Relaxed structures from a DFT study of gaseous HfF4(OMe2); name: (dimethyl ether)tetrafluorohafnium

They can include metastable forms and fragments. An ion may have rearranged or come apart. Learned potentials proposed many of the starting structures.

The neutral form of HfF4(OMe2) (2 C, 4 F, 6 H, 1 Hf and 1 O atoms, singlet), relaxed in ωB97X-D3(BJ):
14
pbc="F F F"
Hf -0.394 -1.737 0.666
F 0.4 -1.1 2.302
F -0.597 -3.586 1.122
F -2.228 -1.316 0.25
F 0.785 -1.91 -0.847
C -0.702 0.95 -1.125
O -0.137 0.513 0.118
C 1.123 1.139 0.393
H -0.825 2.044 -1.105
H -0.045 0.658 -1.961
H -1.682 0.469 -1.224
H 0.991 2.232 0.405
H 1.86 0.856 -0.376
H 1.449 0.792 1.381

The cation of HfF4(OMe2) (2 C, 4 F, 6 H, 1 Hf and 1 O atoms, charge +1, doublet), relaxed in ωB97X-D3(BJ):
14
pbc="F F F"
Hf 1.019 1.674 -2.06
F 0.502 1.669 -3.876
F -0.5 1.864 -0.892
F 2.336 2.962 -1.65
F 1.574 -0.077 -1.483
C 0.284 -1.758 0.844
O -0.076 -0.561 1.487
C -1.39 -0.065 1.42
H -0.588 -2.353 0.544
H 0.989 -2.276 1.519
H 0.892 -1.425 -0.035
H -2.113 -0.832 1.111
H -1.329 0.771 0.676
H -1.6 0.407 2.395

The anion of HfF4(OMe2) (2 C, 4 F, 6 H, 1 Hf and 1 O atoms, charge -1, doublet), relaxed in ωB97X-D3(BJ):
14
pbc="F F F"
Hf -0.362 -2.037 0.625
F 1.005 -1.424 1.927
F -1.523 -2.656 2.107
F -1.961 -1.649 -0.484
F 0.882 -1.765 -0.927
C -0.699 0.965 -1.09
O -0.23 0.64 0.209
C 1.088 1.117 0.427
H -0.714 2.064 -1.227
H -0.056 0.5 -1.858
H -1.711 0.553 -1.182
H 1.118 2.219 0.321
H 1.788 0.652 -0.289
H 1.377 0.821 1.443

The neutral form of HfF3(OMe2) (2 C, 3 F, 6 H, 1 Hf and 1 O atoms, doublet), relaxed in ωB97X-D3(BJ):
13
pbc="F F F"
Hf 1.746 0.54 -1.021
F 3.548 1.072 -1.387
F 1.727 -1.362 -1.424
F 0.705 2.155 -1.314
C -0.5 -1.4 0.505
O -0.236 -0.069 0.035
C -1.153 0.886 0.59
H -1.533 -1.679 0.24
H 0.209 -2.072 0.01
H -0.373 -1.44 1.599
H -0.914 1.862 0.156
H -2.182 0.596 0.325
H -1.044 0.912 1.686

The cation of HfF3(OMe2) (2 C, 3 F, 6 H, 1 Hf and 1 O atoms, charge +1, singlet), relaxed in ωB97X-D3(BJ):
13
pbc="F F F"
Hf 1.36 0.459 -1.266
F 2.798 1.071 -0.228
F 1.719 -1.151 -2.166
F 0.602 1.823 -2.311
C -0.452 -1.441 0.517
O -0.149 -0.068 0.099
C -0.945 0.961 0.772
H -1.51 -1.64 0.3
H 0.192 -2.11 -0.071
H -0.235 -1.532 1.59
H -0.644 1.935 0.357
H -2.005 0.774 0.558
H -0.732 0.919 1.849

The anion of HfF3(OMe2) (2 C, 3 F, 6 H, 1 Hf and 1 O atoms, charge -1, singlet), relaxed in ωB97X-D3(BJ):
13
pbc="F F F"
Hf 1.799 0.552 -1.116
F 3.406 1.043 -2.091
F 1.936 -1.427 -0.989
F 0.907 2.3 -0.804
C -0.535 -1.398 0.496
O -0.216 -0.066 0.117
C -1.184 0.871 0.571
H -1.509 -1.689 0.061
H 0.262 -2.042 0.108
H -0.589 -1.474 1.597
H -0.855 1.861 0.237
H -2.172 0.628 0.139
H -1.25 0.841 1.674
